Relaxed surfaces of Mg2SnO4 (P4122)

Miller indices refer to the conventional cell with roughly a = 6.1 Å, c = 8.6 Å. A slab's termination, or an adsorbate's site, needn't be the most stable one. Unless it was free, the lattice is the bulk crystal's, which may come from another functional.

A (001) slab (32 Mg, 64 O and 16 Sn atoms), relaxed in r2SCAN with the first 58 atoms held:
112
Lattice="6.1131 0 0 0 12.2261 0 0 0 31.59" pbc="T T F"
Mg 1.534 1.534 11.478
Mg 1.534 7.647 11.478
O 4.553 3.19 12.475
O 4.565 6.033 12.49
O 4.553 9.303 12.475
O 4.565 12.146 12.49
O 1.56 3.19 12.639
Mg 0 4.691 12.557
Sn 3.057 4.681 12.557
O 1.548 6.033 12.624
O 1.56 9.303 12.639
Mg 0 10.804 12.557
Sn 3.057 10.794 12.557
O 1.548 12.146 12.624
Mg 4.579 1.534 13.636
Mg 4.579 7.647 13.636
O 0.08 4.565 14.648
O 2.923 4.553 14.634
O 0.08 10.678 14.648
O 2.923 10.667 14.634
Mg 1.422 0 14.716
Sn 1.432 3.057 14.716
Mg 1.422 6.113 14.716
Sn 1.432 9.17 14.716
O 0.08 1.548 14.783
O 2.923 1.56 14.798
O 0.08 7.661 14.783
O 2.923 7.673 14.798
Mg 4.579 4.579 15.795
Mg 4.579 10.692 15.795
O 1.548 0.08 16.807
O 1.56 2.923 16.792
O 1.548 6.193 16.807
O 1.56 9.036 16.792
O 4.565 0.08 16.942
Mg 0 1.422 16.874
Sn 3.057 1.432 16.874
O 4.565 6.193 16.942
Mg 0 7.535 16.874
Sn 3.057 7.545 16.874
O 4.553 2.923 16.957
O 4.553 9.036 16.957
Mg 1.534 4.579 17.954
Mg 1.534 10.692 17.954
Mg 4.691 0 19.033
O 6.033 1.548 18.966
O 3.19 1.56 18.951
Sn 4.681 3.057 19.033
Mg 4.691 6.113 19.033
O 3.19 7.673 18.951
O 6.033 7.661 18.966
Sn 4.681 9.17 19.033
O 3.19 4.553 19.115
O 6.033 4.565 19.101
O 3.19 10.667 19.115
O 6.033 10.678 19.101
Mg 1.534 1.534 20.113
Mg 1.534 7.647 20.113
Mg 3.444 10.702 7.947
O 1.528 2.751 8.139
O 1.845 9.18 8.072
O 1.769 12.125 8.143
O 4.541 0.079 8.22
O 1.512 6.304 8.188
Mg 0.058 1.388 8.303
O 4.602 2.763 8.335
O 4.604 6.411 8.264
Sn 3.026 7.547 8.327
Mg 0.053 7.631 8.281
O 4.599 9.126 8.323
Sn 3.028 1.497 8.351
Mg 1.535 4.527 9.122
Mg 1.328 10.631 9.376
Mg 4.725 6.089 10.329
O 6.068 7.721 10.332
Mg 4.662 0.04 10.446
O 3.209 1.529 10.396
O 6.043 1.498 10.359
Sn 4.712 3.076 10.364
O 3.2 4.549 10.448
O 6.076 4.564 10.429
O 3.199 7.679 10.382
Sn 4.655 9.149 10.426
O 3.148 10.661 10.409
O 5.943 10.702 10.52
O 4.535 3.152 21.11
Mg 0.033 4.659 21.143
O 4.582 9.411 21.141
O 1.529 3.207 21.243
Sn 3.051 4.643 21.169
O 4.595 5.931 21.222
O 1.559 6.035 21.21
O 1.572 9.297 21.205
Mg 0.005 10.823 21.168
Sn 3.066 10.838 21.181
O 4.557 12.201 21.165
O 1.528 12.142 21.274
Mg 4.47 1.573 22.441
Mg 4.671 6.083 23.216
Mg 1.539 6.178 23.24
Sn 1.532 9.032 23.224
Mg 4.63 9.11 23.171
Mg 1.361 0.09 23.305
Sn 1.408 3.052 23.302
O 0.17 4.701 23.324
O 2.926 4.675 23.265
O 0.149 10.486 23.329
O 2.993 10.484 23.262
O 0.05 1.601 23.433
O 2.758 1.596 23.475
O 0.032 7.636 23.493
O 3.012 7.659 23.552

A (001) slab (32 Mg, 64 O and 16 Sn atoms), relaxed in r2SCAN:
112
Lattice="8.6452 0 0 0 8.6452 0 0 0 31.59" pbc="T T F"
Mg 3.538 1.375 7.992
O 7.778 3.063 8.138
O 3.468 7.814 8.084
O 1.302 1.2 8.159
O 3.131 3.29 8.228
O 5.274 5.539 8.192
O 5.47 1.032 8.324
Mg 7.724 1.068 8.309
Mg 3.324 5.373 8.312
O 7.4 7.765 8.305
Sn 1.085 3.209 8.359
O 1.283 5.245 8.359
Sn 5.453 7.503 8.35
Mg 6.528 4.303 9.136
Mg 2.065 8.457 9.358
O 7.546 1.051 10.375
O 3.367 1.169 10.377
Sn 5.531 1.195 10.406
O 5.38 3.21 10.441
O 1.197 3.352 10.409
Mg 3.342 3.373 10.422
O 3.173 5.411 10.365
Sn 1.123 5.459 10.402
Mg 7.612 7.627 10.383
O 5.48 7.725 10.405
O 7.662 5.452 10.461
O 0.976 7.464 10.531
Mg 0.012 2.188 11.527
Mg 4.341 6.504 11.514
Sn 3.176 1.15 12.521
O 5.281 1.177 12.466
O 3.296 3.171 12.482
O 0.95 5.469 12.485
Sn 7.484 5.467 12.546
O 7.591 7.488 12.503
O 1.163 1.034 12.628
Mg 5.335 3.329 12.562
O 5.466 5.358 12.648
Mg 0.98 7.632 12.586
O 3.163 7.697 12.629
O 7.481 3.359 12.652
Mg 6.472 0.01 13.634
Mg 2.154 4.326 13.633
O 3.176 0.975 14.613
O 7.49 5.292 14.635
Mg 1.018 1.021 14.719
Sn 7.495 3.186 14.725
O 5.472 3.29 14.658
Mg 5.327 5.333 14.724
Sn 3.174 7.514 14.713
O 1.152 7.62 14.659
O 7.614 1.162 14.777
O 0.966 3.179 14.799
O 3.28 5.489 14.778
O 5.282 7.502 14.791
Mg 4.322 2.153 15.794
Mg 0.001 6.476 15.796
O 1.043 1.166 16.812
O 7.686 3.18 16.799
O 5.354 5.485 16.813
O 3.357 7.502 16.791
Mg 7.641 1.01 16.866
Sn 1.149 3.191 16.877
O 3.171 3.297 16.931
Mg 3.305 5.344 16.871
Sn 5.473 7.509 16.865
O 7.496 7.613 16.932
O 5.478 0.969 16.955
O 1.146 5.298 16.977
Mg 2.168 0.004 17.957
Mg 6.496 4.332 17.956
O 7.501 1.036 18.942
O 5.487 7.682 18.938
Sn 5.483 1.145 19.044
Mg 3.343 3.31 19.004
O 1.16 3.375 18.961
O 3.159 5.356 18.962
Mg 7.633 7.651 19.028
O 3.372 1.147 19.105
O 5.376 3.165 19.087
Sn 1.147 5.472 19.069
O 7.687 5.5 19.124
O 1.026 7.494 19.108
Mg 8.627 2.182 20.076
Mg 4.311 6.511 20.063
O 5.305 1.13 21.129
O 3.347 3.141 21.059
O 7.588 7.532 21.149
O 1.15 1.089 21.225
Sn 3.199 1.137 21.188
Mg 5.356 3.304 21.207
O 7.487 3.402 21.185
O 5.421 5.374 21.215
O 0.955 5.492 21.213
Sn 7.437 5.517 21.184
Mg 0.98 7.696 21.168
O 3.126 7.674 21.181
Mg 2.257 4.135 22.232
Mg 6.439 8.626 22.454
O 3.04 0.922 23.231
Sn 7.515 3.181 23.24
Sn 3.237 7.532 23.231
Mg 0.999 1.051 23.279
O 5.568 3.443 23.285
Mg 5.243 5.39 23.281
O 7.498 5.354 23.266
O 7.694 1.217 23.398
O 3.02 5.522 23.431
O 1.191 7.612 23.362
O 0.854 3.491 23.506
O 5.19 7.386 23.452
Mg 0.785 5.697 23.598

A (001) slab (16 Mg, 32 O and 8 Sn atoms), relaxed in r2SCAN with the first 28 atoms held:
56
Lattice="6.1131 0 0 0 6.1131 0 0 0 30.5928" pbc="T T F"
Mg 4.579 1.534 11.478
O 0.08 4.565 12.49
O 2.923 4.553 12.475
Mg 1.422 0 12.557
O 0.08 1.548 12.624
O 2.923 1.56 12.639
Sn 1.432 3.057 12.557
Mg 4.579 4.579 13.636
O 1.548 0.08 14.648
O 1.56 2.923 14.634
Mg 0 1.422 14.716
Sn 3.057 1.432 14.716
O 4.565 0.08 14.783
O 4.553 2.923 14.798
Mg 1.534 4.579 15.795
O 6.033 1.548 16.807
O 3.19 1.56 16.792
Mg 4.691 0 16.874
Sn 4.681 3.057 16.874
O 6.033 4.565 16.942
O 3.19 4.553 16.957
Mg 1.534 1.534 17.954
O 4.553 3.19 18.951
Mg 0 4.691 19.033
Sn 3.057 4.681 19.033
O 4.565 6.033 18.966
O 1.56 3.19 19.115
O 1.548 6.033 19.101
Mg 1.414 3.578 8.048
Sn 4.6 3.107 8.146
O 3.207 1.62 8.155
O 0.115 1.825 8.156
Mg 4.697 0.188 8.322
O 3.097 4.614 8.314
O 5.957 4.706 8.258
Mg 1.634 1.312 9.34
O 1.567 3.175 10.338
O 4.572 3.212 10.279
O 4.566 6.063 10.329
Sn 3.091 4.664 10.431
Mg 6.071 4.681 10.441
O 1.534 5.951 10.518
Mg 4.586 1.531 20.12
O 0.077 4.566 21.136
O 2.931 4.555 21.109
Mg 1.426 0.005 21.218
O 0.09 1.549 21.199
O 2.923 1.561 21.18
Sn 1.434 3.066 21.219
Mg 4.588 4.529 22.404
Sn 3.172 1.466 23.238
O 1.57 0.267 23.289
Mg 6.062 1.463 23.302
O 1.571 2.784 23.268
O 4.596 0.108 23.383
O 4.583 2.837 23.427

A (110) slab (24 Mg, 48 O and 12 Sn atoms), relaxed in r2SCAN:
84
Lattice="8.635 0 0 0 8.6452 0 0 0 27.2878" pbc="T T F"
O 0.222 0.723 8.058
Mg 0.431 7.265 8.067
O 2.005 3.064 8.171
Mg 0.045 3.292 8.233
O 4.449 5.51 8.178
O 6.477 7.418 8.183
O 4.189 0.847 8.314
O 6.714 3.372 8.322
Mg 6.451 5.358 8.259
O 8.581 5.38 8.292
O 2.337 7.631 8.293
Sn 2.174 1.111 8.419
Sn 4.447 7.469 8.415
Mg 3.235 4.302 9.167
Mg 7.384 0.14 9.288
Sn 6.443 3.19 10.281
O 0.1 7.461 10.257
O 2.241 0.995 10.423
O 8.576 3.317 10.363
O 6.583 5.292 10.394
Sn 0.015 5.402 10.36
O 4.28 7.599 10.421
Mg 4.31 1.012 10.504
O 6.359 1.187 10.494
O 4.371 3.185 10.492
O 2.09 5.443 10.51
Mg 2.233 7.593 10.51
Mg 1.094 2.159 11.523
Mg 5.422 6.46 11.53
O 6.391 3.187 12.428
O 0.092 5.494 12.45
Mg 0.004 7.648 12.446
Mg 6.478 1.034 12.508
O 4.384 1.166 12.549
O 2.079 7.48 12.522
O 8.57 1.024 12.636
Sn 4.326 3.19 12.618
O 2.247 3.357 12.649
Sn 2.176 5.458 12.635
O 6.57 7.62 12.629
O 4.243 5.291 12.656
Mg 7.548 4.321 13.631
Mg 3.231 0.001 13.657
O 6.565 0.965 14.639
O 8.561 7.676 14.632
Sn 0.009 1.133 14.669
O 0.067 3.156 14.739
O 4.253 3.299 14.652
O 2.253 5.348 14.659
Sn 6.494 7.509 14.653
Mg 2.161 3.288 14.78
Mg 4.321 5.319 14.841
O 6.397 5.488 14.765
O 4.41 7.474 14.838
O 2.073 1.135 14.859
Mg 5.411 2.164 15.764
Mg 1.104 6.508 15.757
O 0.054 1.137 16.796
O 2.041 3.136 16.793
Mg 8.627 3.311 16.784
Mg 6.551 5.374 16.778
O 6.407 7.524 16.778
O 4.259 1.005 16.925
O 6.559 3.327 16.865
O 8.597 5.369 16.867
Sn 4.332 7.566 16.928
O 2.265 7.676 16.894
Sn 2.126 1.132 17.007
O 4.418 5.507 17.03
Mg 3.066 4.182 17.999
Mg 7.552 0.02 18.121
Sn 6.492 3.211 18.869
Sn 0.13 5.498 18.873
O 2.397 0.951 18.966
O 8.507 3.476 18.974
O 6.654 5.336 18.995
Mg 2.134 7.61 19.029
O 4.264 7.588 18.996
Mg 4.363 1.03 19.055
O 6.322 1.259 19.116
O 2.159 5.55 19.105
O 0.131 7.458 19.11
O 4.54 3.6 19.229
Mg 4.749 5.703 19.221

A (210) slab (32 Mg, 64 O and 16 Sn atoms), relaxed in r2SCAN:
112
Lattice="8.635 0 0 0 13.6692 0 0 0 25.4457" pbc="T T F"
O 4.4 0.733 7.298
O 8.329 0.966 7.375
Mg 6.396 0.97 7.455
O 2.484 10.791 7.736
O 6.233 2.933 7.802
O 2.148 2.924 8.041
O 6.145 9.782 7.951
Mg 3.154 12.708 8.005
Sn 4.208 2.568 8.074
Mg 8.585 2.801 8.123
Mg 4.134 9.894 8.052
O 0.06 4.821 8.428
O 4.174 4.578 8.613
O 8.508 11.761 8.612
Mg 6.395 4.73 8.762
Sn 2.097 4.835 8.814
Sn 6.566 11.511 8.813
O 4.568 11.733 8.943
Sn 0.042 0.066 9.145
Mg 1.177 10.352 9.116
O 2.027 6.762 9.177
O 6.557 13.562 9.189
O 6.598 6.694 9.349
Mg 0.009 6.785 9.285
O 2.088 13.652 9.407
Mg 6.386 8.699 9.678
O 0.145 1.937 9.934
O 8.572 8.791 9.867
O 4.27 9.003 9.885
O 4.171 2.09 10.019
Mg 2.14 2.073 10.165
Mg 3.196 7.499 10.618
Mg 5.341 0.626 10.678
O 2.204 4.084 10.671
O 6.257 4.248 10.712
O 6.393 10.804 10.705
Mg 4.237 4.025 10.797
Sn 4.296 10.842 10.822
O 2.221 10.999 10.813
O 0.046 13.088 11.214
Sn 6.41 6.149 11.346
O 8.52 6.295 11.329
O 4.324 6.08 11.518
O 4.189 12.845 11.491
Sn 2.105 12.995 11.452
O 6.509 8.148 11.845
Mg 8.556 1.456 11.893
Sn 8.602 8.327 11.878
O 2.049 1.278 11.992
O 6.477 1.394 12.091
Mg 1.029 4.813 12.07
O 2.036 8.218 12.118
Mg 7.567 11.655 12.078
Mg 6.436 3.376 12.558
O 8.502 3.375 12.704
O 4.364 3.507 12.747
O 0.047 10.163 12.699
O 4.185 10.294 12.742
Mg 2.119 10.293 12.888
O 6.354 5.452 13.327
Mg 3.249 2.014 13.367
Mg 5.346 8.856 13.376
O 2.159 12.275 13.355
O 6.366 12.391 13.454
Sn 4.285 5.342 13.567
O 2.191 5.522 13.601
Mg 4.238 12.213 13.553
O 0.007 7.589 13.928
Sn 6.423 0.674 13.994
O 8.507 0.825 13.955
O 4.203 7.374 14.117
Sn 2.093 7.52 14.099
O 4.364 0.581 14.232
O 6.539 2.67 14.633
Sn 8.613 2.827 14.624
Mg 8.555 9.644 14.648
O 2.076 2.866 14.741
O 1.939 9.421 14.734
Mg 7.513 6.17 14.828
O 6.521 9.586 14.775
Mg 1.023 13.043 14.767
Mg 6.457 11.597 15.28
O 8.488 11.579 15.427
O 4.463 11.732 15.512
O 8.587 4.666 15.561
O 4.255 4.878 15.578
Mg 2.068 4.97 15.767
O 6.406 0.017 16.039
O 2.28 6.975 16.097
Mg 4.327 6.885 16.16
O 2.24 0.107 16.256
Mg 5.494 3.317 16.329
O 6.344 6.907 16.269
Sn 4.359 13.603 16.3
O 0.251 1.936 16.503
Sn 2.248 2.159 16.632
Sn 6.415 8.834 16.631
Mg 2.077 8.939 16.684
O 4.191 1.908 16.834
O 8.492 9.091 16.832
O 4.377 8.848 17.018
Mg 4.267 10.868 17.322
Mg 7.471 0.961 17.44
Mg 8.451 3.775 17.393
O 6.466 10.745 17.404
Sn 8.525 11.101 17.372
O 1.828 3.887 17.494
O 1.915 10.736 17.644
O 6.801 2.878 17.71
Mg 2.079 12.699 17.991
O 4.012 12.704 18.071
O 0.083 12.936 18.147

A (103) slab (32 Mg, 64 O and 16 Sn atoms), relaxed in r2SCAN with the first 44 atoms held:
112
Lattice="6.1131 0 0 0 20.2704 0 0 0 24.7448" pbc="T T F"
Mg 0 16.212 10.439
Sn 3.057 16.203 10.443
Sn 1.432 0.913 10.484
Mg 0 5.884 10.53
Sn 3.057 5.894 10.525
Mg 4.691 11.048 10.484
Mg 4.579 2.75 10.813
Mg 1.534 12.896 10.807
O 1.548 4.642 11.04
O 4.553 14.819 11.004
O 4.565 4.699 11.162
O 3.19 9.672 11.223
O 6.033 9.677 11.205
O 1.56 14.889 11.153
O 0.08 19.847 11.188
O 2.923 19.864 11.196
Sn 4.681 8.283 11.787
Mg 1.422 18.418 11.787
O 3.19 6.894 12.35
O 1.56 1.677 12.42
O 6.033 6.889 12.368
O 4.565 11.866 12.411
O 0.08 16.989 12.385
O 2.923 16.972 12.377
O 1.548 11.924 12.533
O 4.553 1.747 12.569
Mg 1.534 3.67 12.766
Mg 4.579 13.816 12.76
Mg 0 10.682 13.043
Sn 3.057 10.672 13.048
Mg 0 0.354 13.134
Sn 3.057 0.363 13.13
Mg 4.691 5.518 13.089
Sn 1.432 15.653 13.089
Mg 1.534 7.366 13.411
Mg 4.579 17.49 13.417
O 4.553 9.288 13.608
O 1.548 19.382 13.644
O 3.19 4.142 13.827
O 6.033 4.146 13.809
O 1.56 9.358 13.757
O 0.08 14.317 13.792
O 2.923 14.334 13.801
O 4.565 19.439 13.766
O 5.969 7.482 7.055
O 0.684 16.964 7.13
O 4.582 2.596 7.227
O 1.535 12.86 7.3
O 1.564 2.488 7.366
O 4.535 12.755 7.427
Mg 1.492 14.944 7.599
Mg 4.577 4.409 7.755
Sn 3.118 1.402 7.894
Mg 6.061 1.41 7.887
Sn 1.296 6.462 7.857
Mg 0.044 11.609 7.948
Mg 5.06 16.53 7.914
Sn 2.942 11.596 7.954
O 4.537 0.06 8.309
Mg 1.34 18.336 8.266
Mg 4.946 8.443 8.364
O 1.513 10.246 8.4
O 4.511 10.287 8.43
O 1.532 0.033 8.516
O 2.908 5.202 8.481
O 3.275 15.317 8.521
O 0.094 5.026 8.585
O 6.056 15.081 8.748
Mg 1.433 3.603 9.135
Sn 4.651 13.778 9.211
O 1.548 7.247 9.737
O 4.595 17.43 9.691
O 0.072 2.238 9.783
O 2.926 2.237 9.79
O 3.182 12.419 9.828
O 6.012 12.389 9.831
O 4.563 7.275 9.93
O 1.557 17.462 9.971
Mg 1.568 9.297 10.146
Mg 4.562 19.39 10.106
Sn 4.637 2.806 14.439
Mg 1.466 12.926 14.443
O 5.981 1.331 15.017
O 3.171 1.368 14.962
O 0.13 11.416 15.043
O 2.912 11.468 14.974
O 1.54 16.457 15.04
O 1.545 6.435 15.145
O 4.601 6.355 15.055
O 4.589 16.479 15.156
Mg 1.432 18.448 15.442
Mg 4.615 8.286 15.525
Mg 0.071 5.081 15.59
Sn 1.484 10.054 15.677
Mg 6.055 15.016 15.653
Mg 4.607 20.244 15.656
Mg 1.508 2.086 15.752
Mg 4.587 12.068 15.803
Sn 3.08 5.143 15.863
Sn 3.023 15.072 15.89
O 4.622 3.823 16.174
O 1.476 13.917 16.209
O 4.572 13.883 16.247
O 1.54 3.891 16.256
O 3.07 19.112 16.328
O 2.99 9.016 16.418
O 0.194 8.77 16.464
O 5.873 18.852 16.491
Sn 4.325 17.686 16.775
Mg 1.738 7.532 16.852
O 2.894 6.175 17.562
O 3.333 16.241 17.579
